Relaxed surfaces of SiB15Cr16 (Amm2)

Miller indices refer to the conventional cell with roughly a = 5.8 Å, b = 5.8 Å, c = 15.7 Å. A slab's termination, or an adsorbate's site, needn't be the most stable one. Unless it was free, the lattice is the bulk crystal's, which may come from another functional.

A (111) slab (45 B, 48 Cr and 3 Si atoms), relaxed in PBEsol with the first 32 atoms held:
96
Lattice="8.2759 0 0 2.0474 8.1012 0 0 0 25.0464" pbc="T T F"
B 6.185 8.021 11.141
Si 8.276 0.135 11.197
B 5.164 4.043 11.158
B 1.033 4.063 11.155
Cr 6.072 0.632 11.281
Cr 3.104 4.638 11.328
Cr 7.219 4.664 11.312
Cr 2.204 0.608 11.37
Cr 4.138 2.206 11.744
Cr 5.173 6.218 11.722
Cr 9.288 6.223 11.748
Cr 8.276 2.295 11.768
B 2.067 2.808 11.9
B 6.209 2.807 11.907
B 3.143 6.757 11.928
B 7.242 6.844 11.911
Cr 4.112 0.126 13.196
B 3.112 3.513 13.162
B 7.242 3.53 13.174
B 4.138 7.549 13.156
B 8.276 7.595 13.168
Cr 1.057 4.13 13.335
Cr 5.172 4.115 13.307
Cr 0.069 0.058 13.455
Cr 2.091 1.671 13.743
Cr 6.228 1.668 13.742
Cr 3.103 5.683 13.745
Cr 7.264 5.701 13.725
B 5.133 6.254 13.833
B 4.163 2.279 13.906
B 8.294 2.28 13.901
B 9.31 6.321 13.89
Si 4.106 1.176 6.755
B 8.264 1.139 7.148
B 5.163 5.205 7.224
B 9.299 5.223 7.231
Cr 6.298 1.735 7.524
Cr 1.99 1.772 7.542
Cr 3.132 5.771 7.568
Cr 7.26 5.755 7.554
B 2.079 3.934 7.695
B 6.22 3.915 7.68
B 7.276 7.913 7.734
B 3.101 7.975 7.681
Cr 4.163 3.348 7.832
Cr 8.301 3.274 7.808
Cr 5.173 7.273 7.817
Cr 9.338 7.32 7.789
B 6.177 0.51 9.143
B 2.06 0.518 9.16
B 3.071 4.558 9.198
B 7.215 4.556 9.18
Cr 8.27 1.195 9.261
Cr 4.145 1.137 9.355
Cr 5.179 5.186 9.395
Cr 9.302 5.181 9.384
Cr 2.055 2.721 9.691
Cr 6.192 2.717 9.695
Cr 7.202 6.749 9.693
Cr 3.084 6.764 9.662
B 9.229 7.323 9.827
B 4.127 3.321 9.902
B 8.263 3.332 9.907
B 5.143 7.373 9.889
B 5.212 3.005 15.148
B 1.056 2.991 15.16
B 2.081 6.976 15.18
Si 6.233 7.168 15.186
Cr 3.133 3.601 15.373
Cr 7.276 3.585 15.379
Cr 8.417 7.65 15.433
Cr 4.045 7.674 15.366
Cr 8.284 1.135 15.687
Cr 4.143 1.233 15.709
Cr 5.163 5.142 15.68
Cr 9.33 5.154 15.678
B 2.105 1.77 15.892
B 6.244 1.765 15.89
B 7.342 5.735 15.947
B 3.143 5.795 15.903
Cr 1.027 3.04 17.25
Cr 5.173 3.05 17.251
Cr 2.058 7.091 17.267
B 3.106 2.397 17.395
B 7.248 2.394 17.389
B 4.131 6.443 17.428
Cr 6.206 7.054 17.394
Cr 2.055 0.541 17.508
Cr 6.215 0.542 17.519
Cr 3.092 4.586 17.509
B 8.294 6.435 17.457
Cr 7.234 4.574 17.551
B 4.167 1.098 17.846
B 8.314 1.102 17.847
B 5.194 5.141 17.859
B 9.353 5.134 17.853

A (111) slab (45 B, 48 Cr and 3 Si atoms), relaxed in PBEsol with the first 32 atoms held:
96
Lattice="8.2759 0 0 2.0474 8.1012 0 0 0 25.0536" pbc="T T F"
B 3.112 3.513 11.147
B 4.138 7.549 11.141
Cr 4.112 0.126 11.181
B 7.242 3.53 11.159
B 8.276 7.595 11.153
Cr 1.057 4.13 11.319
Cr 5.172 4.115 11.292
Cr 0.069 0.058 11.44
Cr 2.091 1.671 11.728
Cr 6.228 1.668 11.727
Cr 3.103 5.683 11.729
Cr 7.264 5.701 11.71
B 5.133 6.254 11.817
B 4.163 2.279 11.891
B 8.294 2.28 11.886
B 9.31 6.321 11.874
B 1.069 2.986 13.143
B 5.214 3.007 13.14
B 2.091 6.964 13.126
Si 6.228 7.179 13.183
Cr 3.124 3.607 13.297
Cr 7.285 3.581 13.314
Cr 4.025 7.676 13.266
Cr 8.432 7.653 13.355
Cr 8.319 1.149 13.73
Cr 5.193 5.166 13.733
Cr 9.354 5.161 13.708
Cr 4.181 1.239 13.753
B 2.114 1.75 13.892
B 6.248 1.752 13.885
B 7.324 5.701 13.913
B 3.147 5.787 13.896
B 2.093 0.646 7.191
B 6.216 0.656 7.154
B 3.111 4.668 7.214
B 7.252 4.699 7.218
B 9.332 7.425 7.328
Cr 8.321 1.277 7.358
Cr 4.185 1.211 7.53
Cr 5.22 5.241 7.535
Cr 9.36 5.267 7.544
B 5.209 7.446 7.627
B 4.178 3.391 7.661
B 8.32 3.418 7.677
Cr 3.165 6.765 7.747
Cr 2.11 2.753 7.802
Cr 6.266 2.766 7.799
Cr 7.311 6.8 7.768
Si 8.22 0.055 9.133
B 6.182 8.046 9.099
B 1.048 4.038 9.162
B 5.174 4.036 9.16
Cr 2.171 0.629 9.376
Cr 6.092 0.682 9.367
Cr 3.139 4.648 9.373
Cr 7.275 4.678 9.373
Cr 4.135 2.209 9.672
Cr 8.27 2.285 9.694
Cr 5.188 6.235 9.654
Cr 9.293 6.185 9.717
B 2.076 2.798 9.892
B 6.213 2.816 9.896
B 3.16 6.758 9.896
B 7.254 6.865 9.874
B 3.14 2.475 15.147
B 7.279 2.47 15.134
B 4.163 6.52 15.153
B 8.321 6.496 15.165
Cr 1.081 3.079 15.33
Cr 2.091 7.132 15.333
Cr 5.225 3.078 15.366
Cr 6.269 7.099 15.477
Cr 2.079 0.586 15.645
Cr 6.248 0.599 15.651
Cr 3.113 4.646 15.675
Cr 7.259 4.634 15.673
B 8.334 1.247 15.841
B 4.194 1.226 15.854
B 5.213 5.279 15.881
B 9.351 5.27 15.887
Cr 3.12 2.464 17.212
Cr 7.248 2.513 17.216
Cr 4.198 6.596 17.248
Cr 8.202 6.587 17.244
B 1.076 1.884 17.328
B 5.187 1.87 17.359
B 6.21 5.889 17.399
Cr 4.143 0.024 17.496
Cr 8.273 0.133 17.503
Cr 5.21 4.029 17.483
Cr 9.284 4.016 17.492
B 2.116 0.592 17.805
B 6.243 0.591 17.814
B 7.274 4.607 17.826
B 3.214 4.451 17.859
Si 2.05 6.011 17.955

A (001) slab (30 B, 32 Cr and 2 Si atoms), relaxed in PBEsol with the first 28 atoms held:
64
Lattice="5.8823 0 0 0 5.8214 0 0 0 28.3149" pbc="T T F"
B 1.541 0 11.597
B 4.342 0 11.597
B 1.455 2.911 11.676
B 4.428 2.911 11.676
B 2.941 2.911 12.618
B 2.941 0 12.676
B 0 2.911 12.724
Si 0 0 12.84
Cr 1.599 1.517 13.342
Cr 4.284 1.517 13.342
Cr 1.599 4.304 13.342
Cr 4.284 4.304 13.342
Cr 2.941 0 14.976
Cr 0 2.911 14.973
Cr 2.941 2.911 14.982
Cr 0 0 15.075
B 1.467 1.456 15.605
B 4.416 1.456 15.605
B 1.467 4.365 15.605
B 4.416 4.365 15.605
B 0 1.469 16.628
B 2.941 1.452 16.609
B 0 4.352 16.628
B 2.941 4.369 16.609
Cr 1.487 0 17.249
Cr 4.395 0 17.249
Cr 1.487 2.911 17.228
Cr 4.396 2.911 17.228
Cr 0 0 7.268
Cr 2.941 0 7.269
Cr 0 2.911 7.274
Cr 2.941 2.911 7.269
B 1.47 1.456 7.722
B 4.413 1.456 7.722
B 1.47 4.366 7.722
B 4.413 4.366 7.722
B 0 1.451 8.765
B 2.941 1.458 8.762
B 0 4.37 8.765
B 2.941 4.364 8.762
Cr 1.477 0 9.412
Cr 4.406 0 9.412
Cr 1.47 2.911 9.423
Cr 4.412 2.911 9.423
Cr 0 1.472 11.028
Cr 2.941 1.47 11.017
Cr 0 4.349 11.028
Cr 2.941 4.352 11.017
Cr 2.941 1.455 18.829
Cr 2.941 4.367 18.829
Cr 0 1.471 18.856
Cr 0 4.35 18.856
B 1.474 0 19.482
B 4.409 0 19.482
B 1.453 2.911 19.48
B 4.429 2.911 19.48
B 0 0 20.478
B 2.941 2.911 20.48
B 2.941 0 20.585
Cr 1.454 1.479 20.997
Cr 4.428 1.479 20.997
Cr 1.454 4.343 20.997
Cr 4.428 4.343 20.997
Si 0 2.911 22.149

A (113) slab (60 B, 64 Cr and 4 Si atoms), relaxed in PBEsol with the first 48 atoms held:
128
Lattice="8.2759 0 0 -2.1336 9.9936 0 0 0 27.1364" pbc="T T F"
Cr -0.086 0.781 11.29
Cr 4.052 0.784 11.292
Cr -1.142 5.759 11.261
Cr 2.973 5.754 11.286
B -0.129 7.644 11.449
B 0.928 2.715 11.515
B 5.073 2.704 11.497
Si 4.009 7.818 11.588
B 1.979 1.278 11.681
B 6.124 1.275 11.685
B 5.104 6.171 11.665
B 0.927 6.257 11.684
Cr 3.018 3.2 11.902
Cr 7.133 3.198 11.871
Cr 1.805 8.241 11.863
Cr 6.212 8.183 11.936
Cr 0.949 4.483 12.889
Cr 5.064 4.46 12.9
Cr -0.129 9.497 12.918
Cr 4.009 9.57 12.976
B 3.03 1.422 13.116
B 7.176 1.442 13.122
B 1.961 6.443 13.137
B 6.099 6.405 13.107
B 7.095 4.948 13.209
B 2.995 4.986 13.288
B 1.942 9.983 13.307
B 6.075 9.987 13.302
Cr -0.155 7.01 13.416
Cr 0.97 1.899 13.51
Cr 5.085 1.93 13.506
Cr 4.078 6.844 13.626
Cr 3.039 3.189 14.504
Cr 7.154 3.184 14.529
Cr 1.961 8.205 14.533
Cr 6.099 8.207 14.535
B 0.979 0.135 14.74
B 4.052 5.074 14.692
B 5.109 0.145 14.758
Si -0.086 5.249 14.831
B 1.009 3.601 14.908
B 5.108 3.687 14.927
B -0.104 8.699 14.928
B 4.027 8.702 14.924
Cr 3.038 0.628 15.114
Cr 7.199 0.63 15.145
Cr 5.986 5.671 15.106
Cr 2.117 5.614 15.179
Cr 6.066 2.132 7.376
Si 1.968 0.538 7.824
B 6.123 0.237 8.151
Cr -0.148 3.344 8.22
Cr 4.111 3.321 8.226
Cr -1.155 8.312 8.206
Cr 2.984 8.349 8.168
B 6.112 4.014 8.284
B 0.895 5.287 8.303
B 5.004 5.324 8.298
B 1.951 3.946 8.427
B 0.914 8.894 8.401
B 5.045 8.901 8.417
Cr -0.163 0.797 8.776
Cr 4.135 0.788 8.754
Cr -1.134 5.745 8.8
Cr 2.991 5.723 8.815
Cr 6.104 2.071 9.619
Cr 0.873 7.047 9.589
Cr 5.026 7.051 9.587
Cr 1.952 2.102 9.667
B 2.976 3.979 9.912
B 7.114 3.998 9.914
B 1.888 9.007 9.869
B 6.039 8.998 9.907
B 2.889 7.547 9.988
B 4.019 2.547 10.096
B -0.109 2.559 10.096
B -1.193 7.555 10.067
Cr 3.961 9.593 10.195
Cr 0.924 4.479 10.332
Cr 5.082 4.457 10.309
Cr -0.137 9.49 10.266
Cr 0.99 1.901 16.136
Cr 5.089 1.917 16.101
Cr 4.036 6.923 16.152
Cr -0.097 7.007 16.207
B 2.032 3.814 16.39
B 6.114 3.841 16.389
B 5.059 8.839 16.375
B 0.932 8.861 16.379
B 3.075 2.408 16.546
B 7.165 2.413 16.531
B 1.964 7.428 16.547
B 6.104 7.42 16.539
Cr -1.164 9.361 16.739
Cr 3.001 9.35 16.741
Cr 4.058 4.352 16.753
Cr -0.024 4.27 16.869
Cr 7.184 0.636 17.692
Cr 3.053 0.653 17.66
Cr 1.974 5.644 17.711
Cr 6.099 5.644 17.699
B 5.151 1.126 18.01
B -0.06 2.526 17.96
B -1.132 7.572 17.975
B 3.007 7.582 17.976
B 1.009 1.131 18.093
B -0.073 6.141 18.127
B 4.075 6.162 18.121
Cr 6.14 3.047 18.414
Cr 2.039 3.061 18.435
Cr 5.082 8.067 18.43
Cr 0.943 8.056 18.452
Cr -0.126 4.365 19.215
Cr 3.989 4.379 19.17
Cr -1.172 9.389 19.2
Cr 2.953 9.43 19.185
B 1.995 1.174 19.578
B 6.152 1.185 19.556
Si 4.045 1.866 19.584
B 0.925 6.159 19.639
B 5.08 6.158 19.611
B 1.973 4.81 19.724
B 6.142 4.812 19.702
B 0.901 9.79 19.678
B 5.052 9.81 19.724
Cr -0.09 1.703 19.776
Cr -1.166 6.704 19.807
Cr 2.97 6.674 19.801

A (013) slab (45 B, 48 Cr and 3 Si atoms), relaxed in PBEsol with the first 32 atoms held:
96
Lattice="5.8823 0 0 0 11.7303 0 0 0 24.8641" pbc="T T F"
B 1.455 1.483 11.027
B 4.428 1.483 11.027
B 1.467 7.356 11.036
B 4.416 7.356 11.036
Cr 1.599 3.632 11.337
Cr 4.284 3.632 11.337
Cr 1.487 9.523 11.272
Cr 4.396 9.523 11.272
Cr 2.941 5.853 11.54
Cr 0 11.713 11.51
Cr 2.941 11.705 11.502
Cr 0 5.919 11.614
B 2.941 2.111 11.728
B 0 2.182 11.807
B 0 8.049 11.789
B 2.941 8.024 11.785
B 1.541 10.993 12.912
B 4.342 10.993 12.912
B 1.467 5.189 12.98
B 4.416 5.189 12.98
Cr 1.599 1.558 13.198
Cr 4.284 1.558 13.198
Cr 1.487 7.37 13.231
Cr 4.395 7.37 13.231
Cr 0 3.684 13.481
Cr 2.941 3.69 13.488
Cr 0 9.522 13.476
Cr 2.941 9.515 13.467
B 2.941 5.862 13.725
B 2.941 11.714 13.715
Si 0 0.093 13.837
B 0 5.862 13.751
B 1.46 5.814 7.169
B 4.423 5.814 7.169
B 1.472 11.644 7.197
B 4.41 11.644 7.197
B 2.941 6.493 7.519
B 0 0.588 7.6
B 2.941 0.593 7.612
Cr 1.465 2.057 7.574
Cr 4.417 2.057 7.574
B 0 6.487 7.633
Cr 1.467 7.977 7.605
Cr 4.416 7.977 7.605
Cr 0 4.313 7.672
Cr 2.941 4.332 7.672
Cr 0 10.169 7.733
Cr 2.941 10.172 7.732
B 1.544 3.629 9.033
B 4.338 3.629 9.033
B 1.468 9.547 9.117
B 4.414 9.547 9.117
Cr 1.606 5.932 9.309
Cr 4.276 5.932 9.309
Cr 1.466 11.721 9.355
Cr 4.416 11.721 9.355
Cr 0 2.099 9.541
Cr 2.941 2.092 9.539
Cr 0 8.003 9.558
Cr 2.941 8.003 9.551
B 2.941 4.34 9.829
Si 0 4.454 9.95
B 0 10.22 9.861
B 2.941 10.227 9.851
B 1.468 2.986 14.913
B 4.414 2.986 14.913
B 1.457 8.841 14.909
B 4.425 8.841 14.909
Cr 1.474 5.205 15.197
Cr 4.409 5.205 15.197
Cr 1.569 11.047 15.286
Cr 4.313 11.047 15.286
Cr 2.941 1.489 15.415
Cr 2.941 7.339 15.38
Cr 0 1.548 15.505
Cr 0 7.325 15.475
B 0 3.679 15.646
B 2.941 3.664 15.649
B 2.941 9.469 15.632
B 0 9.523 15.679
B 1.5 6.674 16.963
B 4.383 6.674 16.963
Cr 1.526 8.895 17.034
Cr 4.356 8.895 17.034
Cr 1.479 3.046 17.053
Cr 4.403 3.046 17.053
B 1.466 0.884 17.17
B 4.416 0.884 17.17
Cr 0 5.18 17.202
Cr 2.941 5.21 17.16
Cr 0 11.131 17.177
Cr 2.941 11.111 17.167
B 2.941 7.364 17.543
B 0 1.554 17.619
B 2.941 1.555 17.579
Si 0 7.403 18.151
